Relaxed point defects in NiPt2P6 (P-3)

Each is one defect in a periodic cell, named by the atoms that it adds and removes. Nearby atoms may have rearranged, and its site needn't be the most stable one. Unless it was free, the lattice is the bulk crystal's, which may come from another functional.

One Pt vacancy (Ni12P72Pt23, charge -2, atomic moments summing to 1.4 μB), relaxed in r2SCAN:
107
Lattice="7.9884 0 -9.7585 -3.9942 6.9181 -9.7585 3.9942 6.9181 9.7585" pbc="T T T"
P 4.015 7.016 -15.791
P 4 6.936 -13.6
Pt 3.991 4.617 -12.978
Pt 2.005 8.079 -12.975
Pt 5.99 8.072 -12.96
P 5.991 4.72 -11.657
P 1.098 6.292 -11.648
P 4.893 9.748 -11.648
P 7.106 1.799 -10.924
P 2.88 5.257 -10.939
P -1.995 6.789 -10.92
P 5.993 6.774 -10.92
P 3.117 8.715 -10.933
P 6.866 12.164 -10.935
Ni 2.003 3.461 -9.756
Ni 5.979 3.456 -9.77
Ni 0.004 6.915 -9.76
Ni 3.996 6.915 -9.755
Ni 5.988 10.378 -9.76
Ni 7.988 6.914 -9.749
P -0.002 4.616 -9.281
P 3.992 11.539 -9.281
P 7.982 4.585 -9.238
P 4.882 5.118 -8.589
P 1.997 7.056 -8.59
P 5.118 8.581 -8.586
P 3.103 4.088 -7.868
P 6.897 7.536 -7.869
P -1.128 7.564 -7.885
P 1.991 9.121 -7.87
P 7.087 11.019 -7.871
P 6.049 2.264 -7.844
P 7.959 4.503 -7.065
P 0.003 4.613 -7.12
P 3.998 11.537 -7.122
Pt 4.005 2.305 -6.551
Pt -1.999 5.766 -6.552
Pt 1.996 5.768 -6.55
Pt -0.016 9.226 -6.552
Pt 3.993 9.225 -6.551
Pt 7.989 9.226 -6.552
Pt 5.992 5.762 -6.548
Pt 5.999 12.7 -6.55
P 3.993 6.917 -5.974
P -2.082 9.309 -5.27
P 4.887 0.521 -5.244
P 2.003 2.439 -5.243
P 5.152 3.951 -5.235
P 0.867 7.437 -5.246
P 8.865 7.423 -5.246
P 5.994 9.362 -5.245
P 1.101 10.888 -5.243
P 9.099 10.902 -5.245
P 6.947 2.941 -4.543
P -1.119 2.952 -4.52
P 9.968 4.438 -4.53
P 1.998 4.483 -4.517
P -0.888 6.412 -4.517
P 7.108 6.4 -4.517
P 2.874 9.868 -4.526
P 5.992 11.409 -4.526
P 3.12 13.33 -4.518
P 3.995 6.919 -3.796
Pt 1.992 1.155 -3.208
Pt 0 4.617 -3.212
Pt 4 4.613 -3.214
Pt 7.986 4.62 -3.196
Pt 1.995 8.075 -3.214
Pt 5.989 8.071 -3.212
Pt 9.986 8.074 -3.211
Pt -0.009 11.525 -3.214
Pt 3.995 11.531 -3.21
P 3.999 2.304 -2.64
P -0.007 9.22 -2.64
P 7.986 9.223 -2.634
P 0.9 2.831 -1.882
P 5.994 4.721 -1.892
P 1.09 6.291 -1.882
P 9.086 6.299 -1.879
P 4.896 9.749 -1.887
P 1.996 11.642 -1.892
P 2.874 5.257 -1.176
P 5.988 6.781 -1.166
P 3.115 8.714 -1.17
P 3.996 2.304 -0.474
P 0.004 9.227 -0.474
P 8.005 9.224 -0.467
Ni 2.009 3.449 -0.009
Ni 5.99 3.461 -0.003
Ni 3.992 6.923 0.001
Ni 7.991 6.927 0.006
Ni 1.996 10.38 -0.002
Ni 0.009 13.828 -0.015
P 1.071 1.67 1.144
P 4.864 5.12 1.173
P 1.989 7.044 1.175
P 10.005 7.11 1.191
P 5.119 8.586 1.178
P 0.875 12.049 1.167
P 3.077 4.082 1.888
P 6.902 7.55 1.89
P 1.994 9.113 1.888
Pt 1.987 5.752 3.21
Pt 5.99 5.766 3.211
Pt 3.993 9.222 3.211
P 3.986 6.912 3.789
P 3.99 6.914 5.967

One Pt vacancy (Ni12P72Pt23, charge -1, atomic moments summing to 0.7 μB), relaxed in r2SCAN:
107
Lattice="7.9884 0 -9.7585 -3.9942 6.9181 -9.7585 3.9942 6.9181 9.7585" pbc="T T T"
P 4.015 6.995 -15.758
P 3.994 6.927 -13.576
Pt 3.992 4.612 -12.974
Pt 1.999 8.074 -12.965
Pt 5.978 8.067 -12.968
P 5.995 4.722 -11.655
P 1.094 6.285 -11.647
P 4.89 9.747 -11.643
P 7.113 1.796 -10.929
P 2.878 5.254 -10.936
P -1.996 6.782 -10.93
P 5.993 6.779 -10.922
P 3.113 8.715 -10.925
P 6.866 12.159 -10.94
Ni 2.004 3.461 -9.754
Ni 6.004 3.463 -9.758
Ni 0 6.912 -9.762
Ni 3.995 6.918 -9.755
Ni 7.987 6.919 -9.755
Ni 5.988 10.376 -9.759
P -0.004 4.613 -9.282
P 7.982 4.597 -9.26
P 3.998 11.542 -9.28
P 4.881 5.124 -8.586
P 1.992 7.055 -8.589
P 5.115 8.582 -8.583
P 3.108 4.088 -7.864
P 6.897 7.538 -7.868
P -1.133 7.56 -7.892
P 1.983 9.12 -7.865
P 7.088 11.015 -7.87
P 6.085 2.244 -7.836
P 7.956 4.523 -7.095
P 0.001 4.616 -7.119
P 4.001 11.539 -7.117
Pt -2.002 5.768 -6.556
Pt -0.038 9.221 -6.559
Pt 7.989 9.226 -6.551
Pt 4.028 2.31 -6.542
Pt 1.997 5.768 -6.55
Pt 5.994 5.762 -6.544
Pt 3.989 9.226 -6.549
Pt 6.003 12.703 -6.55
P 3.993 6.917 -5.971
P -2.109 9.321 -5.273
P 4.886 0.518 -5.238
P 2.01 2.439 -5.248
P 5.154 3.956 -5.225
P 0.863 7.437 -5.249
P 8.865 7.425 -5.245
P 5.993 9.359 -5.245
P 1.094 10.885 -5.25
P 9.1 10.899 -5.245
P 6.934 2.941 -4.507
P -1.115 2.95 -4.524
P 2.002 4.484 -4.517
P 9.955 4.45 -4.53
P -0.888 6.408 -4.519
P 7.108 6.404 -4.512
P 2.868 9.867 -4.529
P 5.99 11.406 -4.524
P 3.118 13.326 -4.521
P 3.996 6.922 -3.793
Pt 1.997 1.151 -3.215
Pt 0.001 4.614 -3.212
Pt 4.002 4.617 -3.21
Pt 7.986 4.625 -3.189
Pt 1.992 8.076 -3.218
Pt 5.99 8.073 -3.208
Pt 9.987 8.075 -3.212
Pt -0.015 11.52 -3.222
Pt 3.991 11.529 -3.213
P 3.997 2.307 -2.64
P -0.012 9.217 -2.647
P 7.989 9.222 -2.634
P 0.905 2.828 -1.892
P 5.995 4.728 -1.882
P 1.092 6.293 -1.887
P 9.087 6.302 -1.877
P 4.895 9.75 -1.886
P 1.992 11.635 -1.899
P 2.876 5.263 -1.178
P 5.993 6.789 -1.161
P 3.115 8.712 -1.173
P 3.993 2.303 -0.476
P 0 9.227 -0.48
P 8.009 9.23 -0.466
Ni 2.008 3.451 -0.018
Ni 5.987 3.464 0.006
Ni 3.995 6.925 0.002
Ni 8.001 6.933 0.012
Ni 1.995 10.378 -0.006
Ni 0.012 13.823 -0.022
P 1.077 1.671 1.116
P 4.864 5.123 1.173
P 1.991 7.048 1.173
P 10.021 7.093 1.187
P 5.126 8.588 1.179
P 0.876 12.045 1.164
P 3.078 4.083 1.883
P 6.912 7.554 1.896
P 1.995 9.115 1.888
Pt 1.98 5.747 3.209
Pt 5.989 5.766 3.21
Pt 3.997 9.223 3.207
P 3.983 6.912 3.784
P 3.989 6.913 5.964

One Pt vacancy (Ni12P72Pt23, charge -3, atomic moments summing to 0.7 μB), relaxed in r2SCAN:
107
Lattice="7.9884 0 -9.7585 -3.9942 6.9181 -9.7585 3.9942 6.9181 9.7585" pbc="T T T"
P 4.027 7.026 -15.792
P 3.993 6.939 -13.598
Pt 3.991 4.616 -12.975
Pt 1.99 8.077 -12.956
Pt 5.984 8.073 -12.966
P 5.994 4.721 -11.655
P 1.094 6.282 -11.641
P 4.889 9.749 -11.65
P 7.114 1.799 -10.919
P 2.879 5.254 -10.934
P -1.994 6.788 -10.919
P 5.993 6.777 -10.922
P 3.114 8.717 -10.93
P 6.866 12.161 -10.938
Ni 2.006 3.457 -9.752
Ni 5.985 3.456 -9.767
Ni 0.002 6.909 -9.759
Ni 3.998 6.914 -9.754
Ni 7.988 6.921 -9.752
Ni 5.985 10.375 -9.762
P -0.001 4.614 -9.28
P 7.983 4.599 -9.25
P 3.994 11.542 -9.281
P 4.89 5.117 -8.587
P 1.997 7.054 -8.592
P 5.118 8.579 -8.585
P 3.112 4.088 -7.863
P 6.898 7.532 -7.868
P -1.145 7.572 -7.895
P 1.989 9.117 -7.87
P 7.086 11.019 -7.872
P 6.082 2.279 -7.829
P 7.955 4.493 -7.077
P 0.003 4.615 -7.123
P 3.999 11.537 -7.123
Pt -2.002 5.762 -6.553
Pt 1.996 5.769 -6.55
Pt -0.023 9.229 -6.553
Pt 7.989 9.226 -6.55
Pt 4.017 2.305 -6.546
Pt 5.994 5.762 -6.546
Pt 3.989 9.222 -6.55
Pt 6.002 12.7 -6.543
P 3.995 6.914 -5.973
P 0.861 7.438 -5.251
P -2.121 9.293 -5.297
P 4.892 0.523 -5.236
P 2.009 2.439 -5.242
P 5.173 3.94 -5.21
P 8.864 7.42 -5.244
P 5.993 9.361 -5.244
P 1.094 10.886 -5.246
P 9.098 10.904 -5.245
P 6.972 2.913 -4.534
P -1.119 2.953 -4.522
P 9.952 4.425 -4.539
P 1.999 4.484 -4.518
P -0.893 6.412 -4.52
P 7.107 6.396 -4.515
P 2.868 9.868 -4.53
P 5.992 11.409 -4.523
P 3.122 13.329 -4.518
P 3.994 6.921 -3.798
Pt 1.994 1.153 -3.208
Pt -0.001 4.618 -3.214
Pt 3.995 4.621 -3.212
Pt 7.975 4.624 -3.186
Pt 1.992 8.077 -3.218
Pt 5.99 8.071 -3.211
Pt 9.99 8.077 -3.208
Pt -0.016 11.523 -3.223
Pt 3.991 11.526 -3.209
P 3.998 2.31 -2.635
P -0.013 9.22 -2.646
P 7.988 9.222 -2.629
P 0.906 2.833 -1.882
P 5.989 4.722 -1.891
P 1.091 6.294 -1.884
P 9.091 6.3 -1.878
P 4.896 9.748 -1.884
P 1.991 11.642 -1.895
P 2.875 5.263 -1.178
P 5.99 6.78 -1.162
P 3.115 8.714 -1.171
P 3.991 2.304 -0.47
P 0.001 9.229 -0.478
P 8.009 9.224 -0.461
Ni 2.023 3.452 -0.022
Ni 5.99 3.463 0
Ni 3.994 6.928 0.002
Ni 7.996 6.931 0.013
Ni 1.994 10.38 -0.003
Ni 0.019 13.818 -0.027
P 1.05 1.686 1.115
P 4.861 5.12 1.173
P 1.989 7.047 1.174
P 10.022 7.117 1.199
P 5.126 8.585 1.181
P 0.872 12.051 1.164
P 3.072 4.081 1.885
P 6.911 7.551 1.894
P 1.995 9.114 1.888
Pt 1.984 5.755 3.206
Pt 5.99 5.765 3.21
Pt 4 9.225 3.21
P 3.986 6.913 3.788
P 3.989 6.914 5.965

One interstitial Ni atom (Ni13P72Pt24, charge +2), loosely relaxed in r2SCAN:
109
Lattice="7.9884 0 -9.7585 -3.9942 6.9181 -9.7585 3.9942 6.9181 9.7585" pbc="T T T"
P 3.995 6.918 -15.71
P 3.989 6.909 -13.526
Pt 3.994 4.587 -12.964
Pt 1.995 8.09 -12.965
Pt 5.976 8.066 -12.944
P 6.013 4.676 -11.659
P 4.961 9.818 -11.676
P 1.104 6.289 -11.62
P 3.041 9.024 -11.08
P 7.118 1.775 -10.937
P 2.833 5.117 -10.924
P 6.023 6.721 -10.898
P -1.998 6.778 -10.931
P 6.89 12.209 -10.944
Ni 6.006 3.402 -9.77
Ni 4.039 6.577 -9.782
Ni -0.023 6.905 -9.757
Ni 6.062 10.449 -9.773
P -0.019 4.587 -9.278
P 7.995 4.591 -9.293
P 4.002 11.595 -9.276
Ni 3.366 8.613 -9.044
P 4.9 4.946 -8.612
P 1.932 6.97 -8.609
P 5.362 8.781 -8.53
P 5.994 2.177 -7.86
P 3.061 4.039 -7.866
P -1.121 7.539 -7.864
P 6.96 7.508 -7.871
P 7.119 11.04 -7.854
P 1.857 9.189 -7.775
P -0.011 4.604 -7.11
P 7.989 4.607 -7.126
P 3.996 11.566 -7.108
Pt 1.986 5.752 -6.554
Pt 5.979 5.76 -6.58
Pt 4.006 9.255 -6.552
Pt 3.992 2.292 -6.542
Pt 7.985 2.302 -6.544
Pt -2.003 5.763 -6.535
Pt -0.051 9.228 -6.519
Pt 8.009 9.228 -6.546
Pt 6.001 12.692 -6.537
P 3.985 6.921 -5.991
P 5.096 3.976 -5.251
P 8.869 7.434 -5.251
P 4.876 0.507 -5.229
P 1.996 2.429 -5.242
P 0.864 7.414 -5.232
P -2.019 9.354 -5.218
P 6.001 9.362 -5.243
P 1.099 10.904 -5.224
P 9.109 10.887 -5.232
P -1.108 2.937 -4.52
P 6.871 2.961 -4.539
P 1.992 4.477 -4.52
P 9.986 4.493 -4.519
P -0.897 6.392 -4.496
P 7.095 6.413 -4.541
P 2.871 9.866 -4.522
P 5.987 11.4 -4.51
P 3.114 13.318 -4.504
P 3.988 6.916 -3.808
Pt 1.994 1.147 -3.212
Pt 0.003 4.596 -3.212
Pt 3.99 4.613 -3.221
Pt 7.998 4.644 -3.239
Pt 1.994 8.064 -3.222
Pt 5.979 8.061 -3.222
Pt 9.986 8.069 -3.216
Pt 0.001 11.537 -3.21
Pt 3.997 11.523 -3.204
P 7.985 9.203 -2.651
P 3.973 2.307 -2.642
P 0 9.221 -2.647
P 0.903 2.82 -1.896
P 5.989 4.752 -1.928
P 1.097 6.28 -1.898
P 9.083 6.304 -1.897
P 4.882 9.723 -1.895
P 2 11.634 -1.892
P 2.877 5.247 -1.179
P 5.985 6.796 -1.167
P 3.104 8.699 -1.175
P 3.958 2.317 -0.474
P 0.04 9.236 -0.488
P 7.985 9.193 -0.485
Ni 0.004 0.004 -0.006
Ni 1.988 3.456 -0.002
Ni 5.945 3.564 -0.006
Ni 0.022 6.904 -0.007
Ni 3.986 6.916 0.003
Ni 7.987 6.927 -0.002
Ni 5.966 10.324 0.003
Ni 2.002 10.374 -0.002
P 1.105 1.664 1.173
P 4.843 5.147 1.193
P 9.992 7.046 1.168
P 2.003 7.055 1.168
P 5.102 8.565 1.18
P 0.902 12.056 1.166
P 3.06 4.098 1.897
P 6.893 7.54 1.894
P 2.004 9.118 1.89
Pt 1.991 5.768 3.209
Pt 5.984 5.77 3.22
Pt 3.993 9.217 3.211
P 3.986 6.916 3.792
P 3.994 6.922 5.968

One interstitial Ni atom (Ni13P72Pt24, charge +4), relaxed in r2SCAN:
109
Lattice="7.9884 0 -9.7585 -3.9942 6.9181 -9.7585 3.9942 6.9181 9.7585" pbc="T T T"
P 3.991 6.926 -15.732
P 3.993 6.917 -13.562
Pt 3.995 4.623 -12.963
Pt 1.973 8.075 -12.991
Pt 6.006 8.069 -12.982
P 1.066 6.296 -11.656
P 4.924 9.76 -11.688
P 5.991 4.715 -11.627
P 3.195 8.616 -11.045
P 7.107 1.795 -10.923
P 2.852 5.249 -10.939
P -2.024 6.784 -10.931
P 6.038 6.788 -10.947
P 6.865 12.187 -10.932
Ni 1.988 3.47 -9.754
Ni 5.989 3.46 -9.752
Ni -0.027 6.917 -9.767
Ni 4.008 6.887 -9.777
Ni 6.064 10.363 -9.776
P -0.03 4.614 -9.28
P 7.989 4.608 -9.28
P 4.024 11.585 -9.218
Ni 3.737 9.407 -9.096
P 5.464 8.429 -8.703
P 4.867 5.114 -8.571
P 1.936 7.03 -8.588
P 5.979 2.206 -7.872
P 3.083 4.083 -7.864
P -1.111 7.543 -7.871
P 1.925 9.081 -7.875
P 7.105 11.009 -7.86
P 7.073 7.445 -7.783
P -0.011 4.608 -7.118
P 7.991 4.596 -7.115
P 3.992 11.558 -7.064
Pt 1.988 5.767 -6.554
Pt 3.989 2.312 -6.546
Pt 7.988 2.305 -6.546
Pt 5.999 5.749 -6.528
Pt -2.005 5.766 -6.548
Pt -0.033 9.231 -6.536
Pt 3.982 9.239 -6.499
Pt 8.004 9.228 -6.528
Pt 5.99 12.697 -6.537
P 3.995 6.931 -5.97
P 4.859 0.52 -5.246
P 1.995 2.44 -5.238
P 5.095 3.976 -5.24
P 0.872 7.433 -5.241
P 8.871 7.434 -5.208
P -2.01 9.36 -5.225
P 5.995 9.366 -5.22
P 1.101 10.894 -5.238
P 9.101 10.9 -5.228
P -1.117 2.948 -4.512
P 6.865 2.956 -4.523
P 1.983 4.486 -4.527
P 9.974 4.487 -4.513
P -0.881 6.396 -4.526
P 7.102 6.404 -4.496
P 2.869 9.874 -4.504
P 5.985 11.411 -4.514
P 3.098 13.328 -4.514
P 3.996 6.922 -3.797
Pt 1.983 1.155 -3.208
Pt -0.005 4.617 -3.207
Pt 3.982 4.627 -3.221
Pt 7.977 4.617 -3.196
Pt 1.999 8.075 -3.213
Pt 5.984 8.084 -3.203
Pt 9.982 8.079 -3.201
Pt -0.005 11.533 -3.204
Pt 3.986 11.536 -3.208
P 3.974 2.329 -2.649
P 0 9.227 -2.647
P 7.989 9.233 -2.635
P 0.888 2.833 -1.89
P 5.954 4.754 -1.888
P 1.101 6.289 -1.902
P 9.072 6.303 -1.887
P 4.89 9.765 -1.886
P 1.995 11.637 -1.878
P 2.868 5.25 -1.178
P 5.972 6.81 -1.182
P 3.113 8.718 -1.175
P 3.922 2.32 -0.491
P 0.049 9.201 -0.491
P 7.997 9.245 -0.472
Ni 1.971 3.458 -0.004
Ni 5.796 3.545 -0.004
Ni 0.053 6.895 0.004
Ni 3.981 6.937 0.001
Ni 7.977 6.941 -0.001
Ni 11.972 6.919 0.002
Ni 2.001 10.378 0.002
P 1.105 1.657 1.165
P 4.788 5.181 1.182
P 2.017 7.063 1.195
P 9.992 7.062 1.181
P 5.106 8.601 1.181
P 0.88 12.048 1.17
P 3.049 4.093 1.897
P 6.885 7.558 1.895
P 2.005 9.13 1.895
Pt 1.984 5.771 3.224
Pt 5.973 5.774 3.215
Pt 3.99 9.228 3.217
P 3.983 6.928 3.802
P 3.986 6.909 5.975

One interstitial Ni atom (Ni13P72Pt24, charge +1, atomic moments summing to 0.8 μB), loosely relaxed in r2SCAN:
109
Lattice="7.9884 0 -9.7585 -3.9942 6.9181 -9.7585 3.9942 6.9181 9.7585" pbc="T T T"
P 3.994 6.914 -15.722
P 3.991 6.908 -13.542
Pt 3.989 4.59 -12.98
Pt 1.99 8.077 -12.977
Pt 5.981 8.064 -12.958
P 6.004 4.681 -11.662
P 4.951 9.8 -11.676
P 1.095 6.28 -11.639
P 3.072 8.919 -11.067
P 2.85 5.163 -10.951
P 7.114 1.782 -10.932
P 6.002 6.73 -10.92
P -1.997 6.779 -10.93
P 6.885 12.203 -10.939
Ni 6.001 3.419 -9.762
Ni 4.042 6.633 -9.809
Ni -0.014 6.907 -9.76
Ni 6.058 10.431 -9.77
P -0.008 4.595 -9.284
P 7.985 4.595 -9.29
P 3.993 11.573 -9.28
Ni 3.36 8.646 -9.012
P 4.898 5.013 -8.591
P 1.958 6.972 -8.601
P 5.357 8.743 -8.528
P 5.989 2.182 -7.865
P 3.079 4.056 -7.867
P -1.116 7.539 -7.868
P 6.965 7.498 -7.858
P 7.116 11.032 -7.856
P 1.855 9.188 -7.755
P -0.003 4.606 -7.116
P 7.987 4.606 -7.122
P 3.993 11.558 -7.109
Pt 5.985 5.754 -6.558
Pt 3.991 2.293 -6.546
Pt 7.982 2.301 -6.545
Pt -1.998 5.761 -6.543
Pt 1.99 5.754 -6.547
Pt -0.059 9.229 -6.517
Pt 8.013 9.224 -6.545
Pt 4.005 9.252 -6.53
Pt 5.994 12.69 -6.545
P 3.989 6.918 -5.978
P 4.871 0.505 -5.238
P 1.999 2.43 -5.243
P 5.096 3.971 -5.245
P 0.862 7.414 -5.231
P 8.871 7.434 -5.242
P -2.024 9.356 -5.221
P 6.005 9.358 -5.24
P 1.095 10.902 -5.22
P 9.112 10.888 -5.239
P -1.107 2.938 -4.522
P 6.87 2.957 -4.532
P 1.993 4.475 -4.517
P 9.981 4.492 -4.519
P -0.895 6.388 -4.502
P 7.1 6.414 -4.529
P 2.866 9.862 -4.517
P 5.984 11.399 -4.516
P 3.109 13.318 -4.511
P 3.989 6.916 -3.798
Pt 1.994 1.146 -3.213
Pt 0.002 4.595 -3.21
Pt 3.989 4.61 -3.217
Pt 7.997 4.639 -3.228
Pt 1.991 8.063 -3.217
Pt 5.983 8.066 -3.216
Pt 9.985 8.073 -3.213
Pt -0.005 11.537 -3.207
Pt 3.988 11.524 -3.212
P 3.977 2.303 -2.644
P -0.003 9.22 -2.647
P 7.984 9.21 -2.647
P 0.902 2.819 -1.893
P 5.99 4.744 -1.92
P 1.094 6.279 -1.895
P 9.083 6.303 -1.892
P 4.885 9.733 -1.894
P 1.998 11.635 -1.892
P 2.875 5.247 -1.177
P 5.985 6.793 -1.169
P 3.108 8.702 -1.176
P 3.969 2.318 -0.477
P 0.034 9.229 -0.488
P 7.988 9.211 -0.48
Ni 0.004 0.003 -0.005
Ni 1.987 3.455 -0.002
Ni 5.942 3.556 -0.016
Ni 0.017 6.902 -0.007
Ni 3.987 6.917 0.001
Ni 7.985 6.926 -0.001
Ni 5.976 10.343 -0.004
Ni 2.003 10.374 -0.004
P 1.107 1.663 1.172
P 4.845 5.139 1.186
P 9.988 7.048 1.166
P 2.004 7.055 1.166
P 5.107 8.573 1.173
P 0.9 12.053 1.164
P 3.059 4.099 1.896
P 6.89 7.539 1.891
P 2.006 9.117 1.888
Pt 1.989 5.77 3.21
Pt 5.98 5.765 3.216
Pt 3.997 9.218 3.209
P 3.986 6.916 3.792
P 3.993 6.923 5.969

One interstitial Ni atom (Ni13P72Pt24, charge +3, atomic moments summing to 0.7 μB), relaxed in r2SCAN:
109
Lattice="7.9884 0 -9.7585 -3.9942 6.9181 -9.7585 3.9942 6.9181 9.7585" pbc="T T T"
P 3.995 6.921 -15.736
P 3.993 6.916 -13.564
Pt 3.989 4.619 -12.966
Pt 1.975 8.071 -12.992
Pt 6.003 8.069 -12.983
P 1.072 6.296 -11.653
P 4.919 9.759 -11.685
P 5.99 4.71 -11.636
P 3.178 8.634 -11.029
P 7.105 1.796 -10.925
P 2.857 5.25 -10.942
P -2.018 6.788 -10.931
P 6.026 6.782 -10.949
P 6.861 12.182 -10.927
Ni 7.979 0.003 -9.756
Ni 1.989 3.47 -9.755
Ni 5.989 3.458 -9.753
Ni -0.024 6.918 -9.766
Ni 4.016 6.881 -9.785
Ni 6.061 10.358 -9.778
P -0.015 4.615 -9.283
P 7.989 4.606 -9.282
P 3.977 11.6 -9.222
Ni 3.747 9.421 -9.078
P 5.451 8.411 -8.705
P 4.869 5.108 -8.577
P 1.949 7.033 -8.591
P 5.98 2.205 -7.868
P 3.082 4.088 -7.867
P -1.108 7.547 -7.871
P 1.927 9.086 -7.876
P 7.102 11.009 -7.864
P 7.068 7.446 -7.785
P -0.006 4.612 -7.118
P 7.994 4.596 -7.117
P 3.986 11.563 -7.066
Pt -2.001 5.765 -6.551
Pt 1.99 5.771 -6.553
Pt 3.986 2.313 -6.547
Pt 7.985 2.304 -6.548
Pt 5.999 5.745 -6.531
Pt -0.027 9.236 -6.535
Pt 3.98 9.243 -6.493
Pt 8.002 9.229 -6.53
Pt 5.992 12.695 -6.541
P 3.996 6.931 -5.97
P 4.862 0.519 -5.249
P 1.992 2.442 -5.239
P 5.094 3.974 -5.239
P 0.872 7.436 -5.241
P 8.868 7.434 -5.211
P -2.01 9.359 -5.233
P 5.994 9.367 -5.218
P 1.103 10.897 -5.232
P 9.101 10.901 -5.231
P -1.12 2.946 -4.511
P 6.864 2.952 -4.524
P 1.982 4.486 -4.524
P 9.976 4.485 -4.514
P -0.881 6.397 -4.526
P 7.101 6.402 -4.499
P 2.869 9.875 -4.497
P 5.984 11.412 -4.514
P 3.102 13.332 -4.511
P 3.996 6.92 -3.796
Pt 1.985 1.157 -3.21
Pt -0.007 4.617 -3.209
Pt 3.983 4.624 -3.221
Pt 7.978 4.615 -3.199
Pt 1.999 8.072 -3.211
Pt 5.985 8.081 -3.203
Pt 9.978 8.074 -3.201
Pt -0.007 11.535 -3.201
Pt 3.989 11.538 -3.206
P 3.975 2.318 -2.653
P -0.001 9.227 -2.645
P 7.988 9.231 -2.634
P 0.889 2.831 -1.893
P 5.954 4.749 -1.892
P 1.103 6.285 -1.9
P 9.071 6.299 -1.885
P 4.891 9.763 -1.884
P 1.996 11.642 -1.878
P 2.872 5.249 -1.176
P 5.974 6.806 -1.182
P 3.114 8.719 -1.172
P 3.941 2.312 -0.492
P 0.045 9.201 -0.488
P 7.987 9.241 -0.471
Ni 1.975 3.457 -0.005
Ni 5.806 3.548 -0.008
Ni 0.048 6.892 0.002
Ni 3.983 6.937 0.004
Ni 7.976 6.942 0.001
Ni 2.001 10.381 0.003
P 1.107 1.662 1.169
P 4.804 5.177 1.188
P 2.014 7.063 1.191
P 9.989 7.063 1.179
P 5.105 8.599 1.182
P 0.88 12.049 1.169
P 3.056 4.096 1.896
P 6.883 7.558 1.897
P 2.004 9.13 1.894
Pt 1.985 5.773 3.224
Pt 5.971 5.776 3.223
Pt 3.989 9.231 3.217
P 3.981 6.93 3.805
P 3.986 6.917 5.979

One interstitial Pt atom (Ni12P72Pt25, charge +2), loosely relaxed in r2SCAN:
109
Lattice="7.9884 0 -9.7585 -3.9942 6.9181 -9.7585 3.9942 6.9181 9.7585" pbc="T T T"
P 3.983 6.906 -15.759
P 3.994 6.912 -13.588
Pt 3.984 4.618 -12.971
Pt 1.97 8.067 -13.012
Pt 6.011 8.061 -13.015
P 1.072 6.301 -11.653
P 4.945 9.764 -11.732
P 5.987 4.681 -11.64
P 3.219 8.555 -11.094
P 2.855 5.235 -10.96
P 6.078 6.79 -11.002
P 7.101 1.792 -10.915
P -2.013 6.798 -10.917
P 6.867 12.181 -10.919
Ni 6.264 10.281 -9.887
Ni 7.979 0.004 -9.753
Ni 1.983 3.47 -9.753
Ni 4.004 6.817 -9.846
Ni -0.015 6.929 -9.76
Ni 5.984 3.448 -9.748
P -0.003 4.621 -9.281
P 8.004 4.592 -9.277
P 5.783 8.234 -9.16
Pt 3.959 9.447 -9.088
P 4.863 5.096 -8.59
P 1.956 7.056 -8.583
P 5.969 2.202 -7.864
P 3.076 4.096 -7.863
P -1.108 7.552 -7.864
P 7.1 10.997 -7.9
P 7.102 7.424 -7.762
P 1.914 9.097 -7.82
P 0.003 4.622 -7.116
P 7.986 4.594 -7.108
P 3.932 11.601 -6.992
Pt -1.997 5.762 -6.559
Pt 1.996 5.78 -6.553
Pt 5.967 12.695 -6.558
Pt 3.976 2.32 -6.546
Pt 7.967 2.301 -6.548
Pt 5.987 5.749 -6.541
Pt -0.044 9.238 -6.519
Pt 7.989 9.236 -6.538
Pt 3.911 9.292 -6.415
P 3.99 6.956 -5.982
P 4.85 0.521 -5.253
P 1.983 2.447 -5.233
P 5.08 3.983 -5.239
P 0.874 7.434 -5.241
P 8.853 7.441 -5.2
P -2.028 9.365 -5.242
P 5.969 9.376 -5.224
P 1.079 10.908 -5.214
P 9.093 10.901 -5.237
P -1.132 2.948 -4.504
P 6.85 2.956 -4.529
P 1.983 4.491 -4.518
P 9.961 4.488 -4.497
P -0.876 6.386 -4.537
P 7.086 6.405 -4.495
P 2.846 9.892 -4.451
P 5.982 11.417 -4.51
P 3.092 13.345 -4.486
P 3.997 6.918 -3.801
Pt 1.98 1.165 -3.198
Pt -0.007 4.611 -3.205
Pt 3.98 4.622 -3.215
Pt 7.962 4.616 -3.191
Pt 2.004 8.069 -3.211
Pt 5.977 8.084 -3.205
Pt 9.964 8.079 -3.183
Pt -0.013 11.544 -3.195
Pt 3.98 11.549 -3.192
P 0.012 9.218 -2.675
P 3.972 2.311 -2.644
P 7.973 9.231 -2.628
P 0.887 2.83 -1.88
P 5.939 4.738 -1.878
P 1.125 6.265 -1.914
P 9.06 6.285 -1.863
P 4.894 9.767 -1.884
P 1.99 11.653 -1.874
P 2.884 5.235 -1.166
P 5.955 6.809 -1.182
P 3.127 8.715 -1.17
P 3.96 2.311 -0.473
P 0.167 9.169 -0.529
P 7.969 9.239 -0.463
Ni 1.976 3.449 0.009
Ni 0.11 6.861 -0.008
Ni 3.978 6.945 0.017
Ni 7.945 6.946 0.015
Ni 2.028 10.383 0.003
Ni 5.76 3.597 0.063
P 7.632 4.8 0.639
P 1.102 1.661 1.178
P 4.782 5.213 1.242
P 2.025 7.06 1.21
P 9.969 7.059 1.166
P 5.088 8.613 1.188
P 0.887 12.047 1.171
P 3.039 4.096 1.917
P 6.853 7.577 1.923
P 2.002 9.138 1.908
Pt 1.97 5.777 3.243
Pt 3.977 9.24 3.229
Pt 5.926 5.815 3.281
P 3.943 6.948 3.834
P 3.972 6.933 6.005
